Relaxed point defects in CuMg2AlTe4 (I-42m)

Each is one defect in a periodic cell, named by the atoms that it adds and removes. Nearby atoms may have rearranged, and its site needn't be the most stable one. Unless it was free, the lattice is the bulk crystal's, which may come from another functional.

One Te vacancy (Al6Cu6Mg12Te23, charge +2), relaxed in r2SCAN+rVV10:
47
Lattice="3.101 -9.3029 -6.2604 3.101 9.3029 -6.2604 9.3029 -3.101 6.2604" pbc="T T T"
Mg 6.253 -3.158 -9.429
Te 7.791 -4.681 -7.763
Te 4.565 -1.628 -7.831
Te 10.783 -1.58 -7.679
Te 4.648 4.582 -7.689
Al 6.214 -6.199 -6.322
Cu 9.274 -3.193 -6.288
Cu 3.105 -3.094 -6.22
Al 5.719 -0.469 -5.879
Te 7.793 -1.569 -4.868
Te 13.94 -1.589 -4.872
Te 4.613 7.742 -4.89
Te 7.821 -7.641 -4.828
Te 4.786 -4.551 -4.846
Te 10.858 -4.626 -4.834
Te 10.843 1.516 -4.814
Te 4.59 1.57 -4.841
Te 7.719 4.631 -4.826
Mg 2.793 -5.792 -3.567
Mg 6.593 -9.624 -3.543
Mg 9.398 -6.178 -3.094
Mg 12.337 -3.032 -3.147
Mg 3.055 0.017 -3.075
Mg 9.259 0.036 -3.102
Mg 6.245 3.027 -3.127
Mg 12.384 3.092 -3.108
Mg 9.294 6.158 -3.101
Mg 6.273 -3.063 -3.048
Te 10.895 -7.748 -1.408
Te 7.841 -4.618 -1.445
Te 4.682 -1.507 -1.432
Te 10.83 -1.512 -1.445
Te 7.731 1.522 -1.396
Te 1.512 1.564 -1.425
Te 10.865 4.648 -1.43
Al 9.289 -9.306 -0.053
Al 3.115 -3.104 -0.066
Cu 12.333 0.003 -0.026
Al 9.309 3.098 0.005
Al 9.332 -3.063 0.054
Cu 6.19 0.004 0.058
Cu 6.608 -5.799 0.391
Te 10.857 1.533 1.441
Te 10.873 -4.666 1.48
Te 7.713 -1.554 1.478
Mg 9.291 0.001 3.118
Cu 9.297 -3.098 6.218

One Te vacancy (Al6Cu6Mg12Te23, charge -2), relaxed in r2SCAN+rVV10:
47
Lattice="3.101 -9.3029 -6.2604 3.101 9.3029 -6.2604 9.3029 -3.101 6.2604" pbc="T T T"
Mg 6.156 -3.062 -9.409
Mg 6.668 2.616 -9.322
Mg 8.693 0.536 -9.195
Te 10.603 -1.368 -7.841
Te 4.823 4.444 -7.802
Te 7.736 -4.639 -7.719
Te 4.706 -1.499 -7.701
Al 6.644 0.293 -6.559
Cu 9.306 -3.058 -6.306
Cu 3.131 -3.041 -6.324
Al 12.331 -0.046 -6.327
Cu 3.184 3.081 -6.272
Al 6.145 6.161 -6.27
Al 6.192 -6.183 -6.223
Cu 15.469 -3.129 -6.231
Te 10.845 -4.637 -4.887
Te 4.659 1.487 -4.851
Te 7.685 -7.817 -4.786
Te 4.555 -4.654 -4.842
Te 7.738 -1.656 -4.79
Te 13.926 -1.527 -4.841
Te 10.806 1.498 -4.787
Te 7.713 4.614 -4.776
Te 4.662 7.781 -4.8
Mg 9.301 -6.237 -3.214
Mg 12.449 -3.155 -3.155
Mg 6.143 -3.133 -3.172
Mg 9.243 -0.131 -3.128
Mg 3.121 0.023 -3.131
Mg 6.096 3.025 -3.135
Mg 12.466 2.975 -3.097
Mg 9.18 6.273 -3.085
Te 10.839 -7.735 -1.456
Te 7.785 -4.642 -1.479
Te 7.732 1.513 -1.464
Te 10.857 4.651 -1.502
Te 4.647 -1.573 -1.423
Te 10.896 -1.57 -1.434
Te 1.528 1.532 -1.422
Al 9.329 -3.104 0.023
Cu 6.177 0.011 0.021
Al 9.307 3.083 -0.034
Cu 6.55 -5.856 0.356
Te 10.884 1.517 1.388
Te 10.861 -4.696 1.468
Te 7.728 -1.555 1.462
Mg 9.32 0.009 3.133

One Te vacancy (Al6Cu6Mg12Te23, charge +1, atomic moments summing to 0.4 μB), loosely relaxed in r2SCAN+rVV10:
47
Lattice="3.101 -9.3029 -6.2604 3.101 9.3029 -6.2604 9.3029 -3.101 6.2604" pbc="T T T"
Mg 6.227 -3.191 -9.442
Te 4.636 -1.545 -7.959
Te 7.798 -4.697 -7.787
Te 10.791 -1.574 -7.697
Te 4.658 4.583 -7.715
Al 6.242 -6.202 -6.316
Cu 9.237 -3.174 -6.288
Cu 3.312 -2.886 -6.159
Al 5.167 -1.012 -5.447
Te 7.764 -1.506 -4.973
Te 10.831 -4.63 -4.871
Te 13.922 -1.592 -4.888
Te 4.615 1.558 -4.938
Te 4.612 7.707 -4.908
Te 7.847 -7.63 -4.789
Te 4.843 -4.555 -4.816
Te 10.844 1.506 -4.804
Te 7.713 4.622 -4.816
Mg 6.593 -9.648 -3.574
Mg 2.793 -5.787 -3.606
Mg 12.298 -3.045 -3.166
Mg 9.199 -0.025 -3.16
Mg 6.182 2.964 -3.187
Mg 6.364 -2.957 -3.092
Mg 3.156 0.092 -3.109
Mg 12.39 3.093 -3.122
Mg 9.292 6.158 -3.11
Mg 9.439 -6.155 -3.043
Te 10.814 -1.497 -1.467
Te 7.835 -4.589 -1.431
Te 4.71 -1.494 -1.408
Te 1.538 1.549 -1.414
Te 7.724 1.516 -1.433
Te 10.86 4.639 -1.441
Te 10.966 -7.67 -1.315
Al 9.302 -9.281 -0.078
Al 3.136 -3.112 -0.086
Cu 12.337 -0.005 -0.032
Al 9.287 3.087 -0.011
Al 9.341 -3.039 0.06
Cu 6.217 0.019 0.088
Cu 6.62 -5.796 0.407
Te 10.838 1.52 1.409
Te 10.878 -4.617 1.508
Te 7.74 -1.531 1.518
Mg 9.307 0.043 3.175
Cu 9.296 -3.109 6.216

One Te vacancy (Al6Cu6Mg12Te23, charge -3, atomic moments summing to 0.3 μB), loosely relaxed in r2SCAN+rVV10:
47
Lattice="3.101 -9.3029 -6.2604 3.101 9.3029 -6.2604 9.3029 -3.101 6.2604" pbc="T T T"
Cu 6.203 0.024 -12.41
Mg 6.199 -3.037 -9.399
Mg 8.779 0.653 -8.65
Te 10.69 -1.44 -7.782
Te 4.747 4.613 -7.804
Te 7.77 -4.683 -7.737
Te 4.581 -1.67 -7.663
Cu 8.833 2.756 -6.915
Al 6.623 0.053 -6.73
Cu 9.324 -3.105 -6.287
Cu 3.227 3.103 -6.292
Al 6.213 -6.201 -6.207
Al 12.365 -0.11 -6.165
Al 6.112 6.254 -6.192
Te 4.794 1.471 -4.986
Te 10.671 1.61 -4.986
Te 7.791 4.562 -4.969
Te 4.593 -4.676 -4.794
Te 10.879 -4.648 -4.83
Te 7.765 -1.646 -4.792
Te 7.641 -7.813 -4.697
Te 4.72 7.913 -4.651
Te 14.128 -1.433 -4.634
Mg 9.298 -0.036 -3.195
Mg 3.188 0.058 -3.221
Mg 12.339 3.012 -3.205
Mg 6.187 3.074 -3.24
Mg 9.167 6.216 -3.17
Mg 9.273 -6.207 -3.144
Mg 6.199 -3.135 -3.132
Mg 12.537 -3.128 -3.142
Mg 3.827 -6.372 -2.568
Te 10.932 -1.51 -1.485
Te 1.57 1.526 -1.455
Te 7.729 1.534 -1.456
Te 10.867 4.701 -1.46
Te 10.797 -7.812 -1.433
Te 7.732 -4.678 -1.412
Te 4.639 -1.532 -1.443
Al 9.317 -3.074 -0.076
Cu 12.317 -6.264 0.013
Cu 6.13 0.042 0.047
Al 9.324 3.095 -0.024
Te 7.739 -1.538 1.44
Te 10.911 1.521 1.4
Te 10.827 -4.642 1.454
Mg 9.319 0.012 3.138

One Mg vacancy (Al6Cu6Mg11Te24, charge -2), relaxed in r2SCAN+rVV10:
47
Lattice="3.101 -9.3029 -6.2604 3.101 9.3029 -6.2604 9.3029 -3.101 6.2604" pbc="T T T"
Mg 6.208 -3.062 -9.392
Mg 9.233 0.088 -9.328
Te 7.608 1.661 -7.815
Te 4.787 4.547 -7.816
Te 7.761 -4.639 -7.709
Te 4.641 -1.562 -7.682
Te 10.833 -1.537 -7.719
Cu 9.306 -3.089 -6.265
Al 6.281 0.039 -6.32
Cu 9.231 3.008 -6.32
Cu 3.189 3.169 -6.321
Al 6.114 6.161 -6.304
Al 6.144 -6.131 -6.213
Cu 3.18 -3.161 -6.196
Cu 15.43 -3.018 -6.199
Al 12.45 -0.071 -6.201
Te 7.749 -7.752 -4.828
Te 10.865 -4.625 -4.803
Te 7.743 -1.58 -4.8
Te 4.652 1.538 -4.827
Te 10.841 1.554 -4.833
Te 7.752 4.646 -4.833
Te 4.644 7.798 -4.824
Te 4.528 -4.802 -4.714
Te 14.071 -1.4 -4.703
Mg 6.107 -3.18 -3.209
Mg 12.514 -3.035 -3.187
Mg 6.196 3.1 -3.151
Mg 9.298 -6.208 -3.124
Mg 3.106 -0.014 -3.135
Mg 9.324 -0.023 -3.138
Mg 12.45 3.009 -3.063
Mg 9.283 6.195 -3.132
Te 10.859 -7.743 -1.432
Te 7.713 -4.665 -1.449
Te 4.656 -1.566 -1.444
Te 10.894 -1.552 -1.436
Te 1.551 1.542 -1.45
Te 7.75 1.538 -1.444
Te 10.881 4.671 -1.441
Al 9.312 -3.125 -0.018
Cu 6.184 -0.007 -0.003
Al 9.313 3.116 0
Te 7.755 -1.549 1.437
Te 10.885 1.543 1.426
Te 10.847 -4.691 1.45
Mg 9.311 0.012 3.138

One Mg vacancy (Al6Cu6Mg11Te24, charge -1, atomic moments summing to 0.7 μB), relaxed in r2SCAN+rVV10:
47
Lattice="3.101 -9.3029 -6.2604 3.101 9.3029 -6.2604 9.3029 -3.101 6.2604" pbc="T T T"
Mg 6.214 -3.076 -9.382
Te 7.641 1.69 -7.768
Te 4.755 4.517 -7.771
Te 7.763 -4.64 -7.701
Te 4.642 -1.561 -7.69
Te 10.808 -1.534 -7.724
Cu 9.304 -3.092 -6.261
Al 6.243 0.039 -6.303
Cu 9.252 3.035 -6.298
Cu 3.162 3.154 -6.297
Al 6.158 6.161 -6.3
Al 6.142 -6.125 -6.214
Cu 3.186 -3.173 -6.21
Cu 15.432 -3.019 -6.204
Al 12.453 -0.071 -6.239
Te 7.749 -7.746 -4.834
Te 10.87 -4.625 -4.813
Te 7.743 -1.567 -4.818
Te 4.639 1.542 -4.808
Te 10.837 1.536 -4.842
Te 7.766 4.648 -4.808
Te 4.631 7.782 -4.837
Te 4.522 -4.807 -4.702
Te 14.065 -1.394 -4.707
Mg 6.114 -3.176 -3.221
Mg 12.505 -3.041 -3.191
Mg 6.13 -9.211 -3.113
Mg 9.303 -6.205 -3.132
Mg 3.095 -0.019 -3.121
Mg 9.307 -0.027 -3.131
Mg 12.459 3.014 -3.112
Mg 6.193 3.1 -3.133
Te 7.718 -4.659 -1.457
Te 10.866 -7.743 -1.443
Te 4.666 -1.567 -1.447
Te 10.889 -1.556 -1.441
Te 1.546 1.547 -1.443
Te 7.747 1.538 -1.442
Te 10.899 4.669 -1.439
Al 9.31 -3.126 -0.015
Cu 6.185 -0.007 -0.002
Al 9.311 3.114 -0.008
Te 10.866 -4.693 1.439
Te 7.755 -1.547 1.434
Te 10.883 1.547 1.429
Mg 6.194 -3.088 3.137
Mg 9.31 0.004 3.133

One Al vacancy (Al5Cu6Mg12Te24, charge -3), relaxed in r2SCAN+rVV10:
47
Lattice="3.101 -9.3029 -6.2604 3.101 9.3029 -6.2604 9.3029 -3.101 6.2604" pbc="T T T"
Cu 6.179 0 -12.461
Mg 6.077 -3.039 -9.32
Te 7.756 -4.618 -7.711
Te 10.814 -1.568 -7.712
Te 4.667 4.636 -7.71
Te 4.698 -1.504 -7.637
Te 7.713 1.502 -7.633
Al 6.195 -6.159 -6.264
Cu 9.265 3.057 -6.334
Cu 9.244 -3.069 -6.166
Al 12.374 -0.032 -6.241
Cu 3.171 3.071 -6.169
Te 7.769 -7.767 -4.854
Te 7.697 -1.505 -4.89
Te 4.701 1.499 -4.885
Te 10.839 -4.654 -4.839
Te 4.632 -4.615 -4.826
Te 13.94 -1.549 -4.761
Te 10.83 1.545 -4.798
Te 7.753 4.633 -4.806
Te 4.653 7.75 -4.784
Mg 6.326 -3.051 -3.209
Mg 9.254 -0.163 -3.197
Mg 3.175 0.124 -3.187
Mg 6.057 3.048 -3.199
Mg 6.137 -9.178 -3.069
Mg 3.247 -6.258 -3.065
Mg 9.287 -6.195 -3.131
Mg 12.456 -3.232 -3.055
Mg 9.283 6.21 -3.134
Te 4.663 -1.556 -1.478
Te 7.758 1.545 -1.518
Te 10.831 -7.769 -1.435
Te 7.75 -4.655 -1.413
Te 10.91 -1.526 -1.436
Te 1.524 1.532 -1.416
Te 10.86 4.659 -1.439
Cu 12.427 -6.16 -0.109
Cu 6.222 0.002 -0.06
Al 3.109 -3.094 0.002
Al 9.358 -3.099 -0.02
Al 9.274 3.073 -0.008
Te 7.759 -1.542 1.431
Te 10.862 1.54 1.417
Te 10.88 -4.656 1.464
Mg 9.32 -6.22 3.125
Mg 9.318 0.013 3.134

One Al vacancy (Al5Cu6Mg12Te24, charge -2, atomic moments summing to 0.7 μB), relaxed in r2SCAN+rVV10:
47
Lattice="3.101 -9.3029 -6.2604 3.101 9.3029 -6.2604 9.3029 -3.101 6.2604" pbc="T T T"
Cu 6.186 0.004 -12.463
Mg 6.09 -3.007 -9.325
Te 7.748 -4.622 -7.73
Te 10.829 -1.559 -7.722
Te 4.673 4.631 -7.712
Te 4.693 -1.493 -7.61
Te 7.708 1.488 -7.604
Al 6.195 -6.17 -6.261
Cu 9.261 -3.074 -6.219
Al 12.389 -0.028 -6.236
Cu 3.145 3.072 -6.207
Te 7.722 -1.534 -4.875
Te 4.66 1.522 -4.855
Te 7.768 -7.766 -4.849
Te 4.624 -4.628 -4.83
Te 10.831 -4.648 -4.841
Te 13.947 -1.556 -4.761
Te 10.836 1.55 -4.808
Te 7.77 4.64 -4.822
Te 4.657 7.762 -4.783
Mg 6.274 -3.062 -3.194
Mg 9.274 -0.125 -3.19
Mg 3.139 0.076 -3.165
Mg 6.122 3.063 -3.195
Mg 6.139 -9.173 -3.068
Mg 3.243 -6.277 -3.064
Mg 9.28 -6.2 -3.129
Mg 12.462 -3.23 -3.065
Mg 12.416 3.08 -3.133
Te 4.662 -1.548 -1.467
Te 7.758 1.536 -1.503
Te 10.835 -7.761 -1.438
Te 7.742 -4.649 -1.429
Te 10.896 -1.542 -1.446
Te 1.525 1.534 -1.42
Te 10.871 4.664 -1.437
Cu 6.172 -6.248 -0.086
Cu 12.423 -6.164 -0.103
Al 3.104 -3.09 0.007
Al 9.338 -3.102 -0.011
Cu 6.218 0.002 -0.049
Al 9.284 3.082 -0.024
Te 7.757 -1.534 1.432
Te 10.873 1.543 1.428
Te 10.869 -4.667 1.453
Mg 6.195 -3.095 3.123
Mg 9.311 0.008 3.139

One interstitial Te atom (Al6Cu6Mg12Te25, charge -2), loosely relaxed in r2SCAN+rVV10:
49
Lattice="3.101 -9.3029 -6.2604 3.101 9.3029 -6.2604 9.3029 -3.101 6.2604" pbc="T T T"
Mg 5.832 -3.197 -9.647
Mg 6.251 2.952 -9.474
Te 7.507 -4.554 -7.908
Te 4.835 4.646 -7.855
Te 10.758 -1.445 -7.782
Te 7.821 1.61 -7.64
Te 4.797 -1.42 -7.522
Cu 8.898 -2.806 -6.625
Cu 3.48 2.796 -6.639
Al 6.219 -6.182 -6.308
Cu 15.469 -3.107 -6.262
Al 6.293 0.082 -6.103
Al 12.252 -0.143 -6.022
Te 10.36 -4.333 -5.308
Te 7.778 -7.688 -4.796
Te 4.665 -4.677 -4.818
Te 7.808 4.709 -4.766
Te 4.589 7.723 -4.818
Te 13.853 -1.77 -4.683
Te 7.771 -1.521 -4.702
Te 4.727 1.623 -4.726
Te 10.751 1.541 -4.642
Te 12.303 -6.317 -3.436
Mg 12.19 -3.523 -3.277
Mg 6.135 -9.223 -3.197
Mg 9.502 -6.105 -3.185
Mg 6.223 -3.159 -3.089
Mg 3.114 0.042 -3.11
Mg 12.379 3.112 -3.045
Mg 6.229 3.213 -3.033
Mg 9.3 -0.047 -2.926
Te 10.956 -1.766 -1.543
Te 7.818 -4.693 -1.402
Te 4.688 -1.528 -1.417
Te 1.497 1.566 -1.445
Te 7.695 1.559 -1.369
Te 10.787 4.627 -1.367
Te 10.68 -7.975 -1.155
Cu 12.398 -6.228 -0.004
Al 3.117 -3.091 0.014
Cu 6.253 -6.166 0.072
Al 9.34 -3.091 0.05
Cu 6.193 0.002 0.069
Al 9.225 3.073 0.206
Te 11.207 1.143 0.889
Te 10.869 -4.674 1.504
Te 7.812 -1.488 1.505
Mg 9.494 0.207 3.023
Mg 6.237 -3.018 3.218

One interstitial Te atom (Al6Cu6Mg12Te25, charge -1, atomic moments summing to 0.6 μB), loosely relaxed in r2SCAN+rVV10:
49
Lattice="3.101 -9.3029 -6.2604 3.101 9.3029 -6.2604 9.3029 -3.101 6.2604" pbc="T T T"
Mg 5.923 -3.174 -9.593
Mg 6.241 2.984 -9.443
Te 7.563 -4.578 -7.845
Te 10.776 -1.481 -7.752
Te 4.774 4.636 -7.806
Te 4.756 -1.462 -7.55
Te 7.807 1.597 -7.643
Cu 8.874 -2.771 -6.576
Cu 3.485 2.744 -6.599
Al 6.206 -6.196 -6.277
Cu 15.492 -3.096 -6.245
Al 6.209 6.208 -6.235
Al 12.294 -0.109 -6.065
Al 6.271 0.06 -6.138
Te 10.348 -4.277 -5.206
Te 7.775 -7.71 -4.791
Te 4.649 -4.672 -4.811
Te 7.797 4.687 -4.778
Te 4.601 7.736 -4.806
Te 13.884 -1.717 -4.711
Te 7.734 -1.5 -4.682
Te 10.773 1.546 -4.688
Te 4.736 1.575 -4.709
Te 12.324 -6.295 -3.665
Mg 12.254 -3.434 -3.251
Mg 6.149 -9.241 -3.17
Mg 9.451 -6.134 -3.169
Mg 6.201 -3.164 -3.081
Mg 3.096 0.019 -3.098
Mg 12.385 3.103 -3.074
Mg 9.318 -0.022 -2.964
Mg 6.233 3.199 -3.049
Te 10.929 -1.73 -1.518
Te 7.8 -4.69 -1.404
Te 4.672 -1.539 -1.415
Te 7.692 1.541 -1.38
Te 1.504 1.56 -1.434
Te 10.827 4.656 -1.39
Te 10.723 -7.917 -1.219
Cu 12.397 -6.223 0.001
Cu 6.24 -6.174 0.056
Al 9.32 -3.1 0.055
Cu 6.176 -0.013 0.065
Al 9.236 3.107 0.053
Te 11.249 1.108 1.006
Te 10.868 -4.676 1.493
Te 7.789 -1.496 1.496
Mg 9.434 0.157 3.06
Mg 6.221 -3.038 3.189

One interstitial Mg atom (Al6Cu6Mg13Te24, charge +1, atomic moments summing to 0.3 μB), relaxed in r2SCAN+rVV10:
49
Lattice="3.101 -9.3029 -6.2604 3.101 9.3029 -6.2604 9.3029 -3.101 6.2604" pbc="T T T"
Mg 6.201 -3.094 -9.382
Mg 9.287 -0.021 -9.359
Mg 6.204 3.09 -9.382
Te 7.77 -4.618 -7.686
Te 4.637 -1.575 -7.7
Te 10.855 -1.539 -7.682
Te 7.764 1.562 -7.694
Te 4.63 4.628 -7.713
Al 6.214 -6.17 -6.257
Cu 9.31 -3.069 -6.271
Al 6.198 -0.005 -6.273
Cu 3.135 -9.27 -6.225
Cu 3.131 -3.097 -6.238
Al 12.406 0.002 -6.207
Cu 9.26 3.079 -6.224
Al 6.164 6.172 -6.239
Te 7.768 -7.746 -4.783
Te 4.642 -4.656 -4.809
Te 10.839 -4.636 -4.842
Te 7.754 -1.564 -4.827
Te 13.973 -1.575 -4.803
Te 4.628 1.554 -4.841
Te 10.823 1.568 -4.805
Te 7.75 4.641 -4.798
Te 4.639 7.764 -4.807
Mg 6.199 -3.104 -3.153
Mg 9.325 -0.051 -3.155
Mg 3.105 -0.01 -3.158
Mg 6.126 3.131 -3.162
Mg 12.422 -3.112 -3.127
Mg 9.263 6.235 -3.134
Mg 9.288 -6.116 -2.984
Te 4.607 -1.598 -1.472
Te 7.762 1.583 -1.508
Te 10.961 4.766 -1.516
Te 10.874 -7.741 -1.37
Te 7.674 -4.631 -1.383
Te 10.869 -1.554 -1.446
Te 1.61 1.512 -1.405
Cu 6.115 -0.078 -0.102
Al 9.423 3.237 -0.092
Al 9.321 -3.114 -0.015
Cu 12.401 -0.009 -0.025
Te 10.864 -4.664 1.429
Mg 7.624 1.436 1.372
Te 10.865 1.552 1.41
Te 7.774 -1.524 1.454
Mg 9.327 -6.218 3.1
Mg 9.393 -0.009 3.257

One interstitial Al atom (Al7Cu6Mg12Te24, charge +3), relaxed in r2SCAN+rVV10:
49
Lattice="3.101 -9.3029 -6.2604 3.101 9.3029 -6.2604 9.3029 -3.101 6.2604" pbc="T T T"
Mg 6.492 -3.099 -9.324
Mg 9.286 -0.052 -9.35
Te 4.765 -1.455 -7.79
Te 10.87 -1.615 -7.678
Te 7.746 1.59 -7.745
Te 4.6 4.68 -7.692
Te 7.83 -4.709 -7.579
Cu 9.108 -2.88 -6.358
Cu 3.306 2.93 -6.404
Al 6.136 -6.259 -6.265
Al 12.284 -0.087 -6.106
Al 6.323 0.182 -6.1
Te 4.549 -4.608 -4.977
Te 7.676 -7.859 -4.869
Te 14.043 -1.53 -4.86
Te 10.798 1.608 -4.843
Te 7.732 4.602 -4.827
Te 4.663 7.777 -4.848
Te 7.732 -1.509 -4.727
Te 4.618 1.554 -4.723
Te 10.961 -4.703 -4.638
Mg 9.05 -6.257 -3.19
Mg 6.095 -3.142 -3.199
Mg 3.052 -0.14 -3.182
Mg 3.086 -6.103 -3.138
Mg 12.455 -2.82 -3.072
Mg 9.307 0.083 -3.091
Mg 6.241 3.103 -3.09
Mg 9.285 6.121 -3.149
Al 12.419 -6.184 -2.937
Te 10.741 -7.869 -1.603
Te 7.667 -4.661 -1.504
Te 4.64 -1.586 -1.476
Te 1.554 1.46 -1.488
Te 10.903 4.659 -1.455
Te 10.803 -1.473 -1.372
Te 7.711 1.521 -1.366
Cu 12.387 -6.224 -0.391
Al 9.329 3.104 -0.108
Cu 6.157 -6.179 -0.043
Al 9.257 -3.162 -0.046
Al 3.114 -3.11 0.005
Cu 6.142 -0.061 -0.025
Cu 0.019 -0.022 -0.03
Te 10.887 -4.753 1.264
Te 7.663 -1.636 1.369
Te 10.792 1.634 1.636
Mg 9.331 -6.19 3.064
Mg 9.246 -0.277 3.083

Te in place of one Cu atom (Al6Cu5Mg12Te25, charge +1), relaxed in r2SCAN+rVV10:
48
Lattice="3.101 -9.3029 -6.2604 3.101 9.3029 -6.2604 9.3029 -3.101 6.2604" pbc="T T T"
Mg 6.064 -3.236 -9.372
Te 10.863 -1.508 -7.764
Te 7.882 -4.544 -7.744
Te 4.637 -1.55 -7.744
Te 7.752 1.553 -7.71
Te 4.605 4.584 -7.731
Al 6.272 6.005 -6.352
Cu 3.112 -3.037 -6.259
Cu 9.378 -3.012 -6.284
Al 6.199 -0.007 -6.278
Al 6.402 -6.012 -6.19
Te 3.679 -8.715 -5.719
Te 10.812 -4.676 -4.887
Te 7.76 -1.569 -4.859
Te 7.793 -7.754 -4.826
Te 4.664 -4.585 -4.843
Te 4.601 1.517 -4.849
Te 10.766 1.59 -4.822
Te 7.766 4.525 -4.815
Te 13.643 -1.248 -4.626
Te 4.904 7.414 -4.614
Mg 3.141 -0.141 -3.204
Mg 9.282 -0.039 -3.15
Mg 6.202 -9.234 -3.15
Mg 3.183 -6.158 -3.131
Mg 9.312 -6.177 -3.137
Mg 12.296 -3.2 -3.132
Mg 6.224 -3.07 -3.132
Mg 6.169 3.017 -3.141
Mg 12.325 3.082 -3.099
Mg 9.263 6.085 -3.089
Te 1.854 1.863 -1.65
Te 7.717 -4.679 -1.464
Te 10.819 -1.591 -1.451
Te 7.646 1.403 -1.465
Te 10.893 -7.692 -1.441
Te 4.638 -1.588 -1.417
Te 10.754 4.54 -1.418
Al 9.178 -9.15 -0.118
Al 9.203 2.994 -0.078
Cu 6.193 -6.21 -0.034
Al 9.266 -3.134 -0.002
Cu 6.175 -0.08 0.042
Cu 12.373 -0.061 -0.039
Te 10.797 1.457 1.381
Te 10.798 -4.712 1.45
Te 7.672 -1.646 1.467
Mg 9.147 0.019 3.039

Te in place of one Cu atom (Al6Cu5Mg12Te25, charge +2, atomic moments summing to 0.6 μB), loosely relaxed in r2SCAN+rVV10:
48
Lattice="3.101 -9.3029 -6.2604 3.101 9.3029 -6.2604 9.3029 -3.101 6.2604" pbc="T T T"
Mg 6.085 -3.203 -9.347
Te 7.853 -4.567 -7.731
Te 4.634 -1.543 -7.732
Te 10.851 -1.533 -7.72
Te 7.762 1.538 -7.727
Te 4.624 4.582 -7.685
Cu 9.332 -3.028 -6.265
Al 6.202 -0.005 -6.278
Al 6.35 -6.047 -6.219
Te 3.573 -8.835 -5.822
Te 7.766 -7.777 -4.869
Te 4.627 -4.623 -4.87
Te 10.804 -4.633 -4.852
Te 7.747 -1.562 -4.843
Te 4.617 1.529 -4.844
Te 10.755 1.599 -4.777
Te 7.812 4.521 -4.796
Te 13.641 -1.25 -4.643
Te 4.927 7.404 -4.64
Mg 9.281 -6.19 -3.163
Mg 6.217 -3.118 -3.169
Mg 3.161 -0.168 -3.249
Mg 6.24 -9.268 -3.124
Mg 3.166 -6.152 -3.102
Mg 12.294 -3.167 -3.085
Mg 9.26 -0.046 -3.118
Mg 6.166 3.042 -3.142
Mg 12.396 3.066 -3.096
Mg 9.272 6.155 -3.1
Te 1.798 1.801 -1.695
Te 10.857 -7.693 -1.458
Te 7.713 -4.692 -1.475
Te 4.674 -1.589 -1.455
Te 10.818 -1.561 -1.418
Te 7.699 1.503 -1.434
Te 10.801 4.586 -1.407
Al 9.151 -9.125 -0.103
Al 3.24 -3.302 -0.093
Cu 6.205 -6.233 -0.049
Cu 12.407 -6.162 -0.028
Al 9.267 -3.151 -0.022
Cu 6.196 -0.055 0.002
Cu 12.375 -0.046 -0.001
Al 9.233 3.053 0.028
Te 10.802 -4.727 1.422
Te 7.681 -1.629 1.428
Te 10.823 1.486 1.418
Mg 9.12 0.041 3.023

Te in place of one Mg atom (Al6Cu6Mg11Te25, charge +1, atomic moments summing to 0.6 μB), loosely relaxed in r2SCAN+rVV10:
48
Lattice="3.101 -9.3029 -6.2604 3.101 9.3029 -6.2604 9.3029 -3.101 6.2604" pbc="T T T"
Mg 6.214 -3.101 -9.397
Te 4.63 -1.528 -7.773
Te 7.795 -4.634 -7.742
Te 10.833 -1.573 -7.685
Te 7.939 1.365 -7.47
Te 4.434 4.696 -7.494
Al 6.231 -6.254 -6.394
Cu 9.294 -3.113 -6.256
Al 6.138 -0.1 -6.182
Cu 9.366 3.07 -6.154
Al 6.201 6.229 -6.191
Te 4.717 -4.482 -5.146
Te 7.757 -7.747 -4.869
Te 14.028 -1.517 -4.861
Te 10.866 -4.603 -4.829
Te 7.763 -1.609 -4.782
Te 4.629 1.536 -4.802
Te 10.887 1.512 -4.758
Te 7.766 4.627 -4.81
Te 4.629 7.803 -4.802
Mg 6.267 -9.32 -3.18
Mg 9.298 -6.173 -3.185
Mg 12.425 -3.019 -3.178
Mg 3.087 -0.055 -3.156
Mg 6.17 -3.173 -3.143
Mg 9.278 -0.014 -3.105
Mg 6.218 3.077 -3.137
Mg 9.296 6.205 -3.119
Te 3.531 -5.807 -2.752
Te 10.822 -7.759 -1.525
Te 7.706 -4.725 -1.454
Te 4.638 -1.596 -1.464
Te 1.528 1.507 -1.515
Te 10.827 -1.58 -1.442
Te 7.732 1.532 -1.431
Te 10.864 4.675 -1.423
Cu 12.304 -6.136 -0.179
Cu 12.394 -12.378 -0.013
Al 9.317 -9.303 -0.02
Al 9.251 -3.138 -0.022
Cu 6.168 -0.031 -0.031
Al 9.284 3.107 -0.003
Cu 12.28 -0.095 0.091
Te 10.847 -4.685 1.397
Te 7.707 -1.565 1.409
Te 10.833 1.558 1.46
Mg 9.288 -6.16 3.11
Mg 9.273 -0.033 3.085

Cu in place of one Te atom (Al6Cu7Mg12Te23, charge +3), loosely relaxed in r2SCAN+rVV10:
48
Lattice="3.101 -9.3029 -6.2604 3.101 9.3029 -6.2604 9.3029 -3.101 6.2604" pbc="T T T"
Mg 6.292 -3.18 -9.464
Te 4.606 -1.644 -7.878
Te 4.641 4.633 -7.873
Te 7.824 -4.689 -7.79
Te 10.773 -1.578 -7.718
Al 6.245 -6.181 -6.329
Cu 9.328 -3.231 -6.316
Cu 3.153 3.099 -6.284
Cu 3.171 -3.078 -6.237
Al 5.783 -0.56 -5.918
Cu 5.526 3.601 -5.709
Te 10.896 -4.663 -4.858
Te 7.844 -1.629 -4.882
Te 13.93 -1.648 -4.912
Te 10.803 1.433 -4.883
Te 7.74 4.58 -4.906
Te 4.627 7.715 -4.946
Te 7.838 -7.594 -4.812
Te 4.815 -4.542 -4.849
Te 4.595 1.425 -4.748
Mg 6.691 -9.693 -3.678
Mg 2.894 -5.928 -3.631
Mg 12.338 -3.059 -3.162
Mg 9.433 -6.163 -3.08
Mg 6.303 -3.074 -3.051
Mg 9.289 -0.031 -3.091
Mg 2.953 -0.053 -2.952
Mg 6.294 2.956 -3.041
Mg 9.295 6.139 -3.032
Te 10.882 4.591 -1.452
Te 10.926 -7.732 -1.4
Te 7.894 -4.586 -1.437
Te 4.735 -1.491 -1.429
Te 10.906 -1.515 -1.42
Te 7.775 1.439 -1.362
Te 1.495 1.604 -1.399
Al 9.323 -9.333 -0.103
Al 3.114 -3.084 -0.147
Al 9.347 3.041 0.01
Al 9.372 -3.04 0.073
Cu 6.181 0.001 0.147
Cu 6.642 -5.875 0.303
Te 10.91 1.48 1.433
Te 10.912 -4.676 1.459
Te 7.706 -1.6 1.517
Mg 9.16 -6.17 2.965
Mg 9.284 0.007 3.112
Cu 9.302 -3.126 6.178
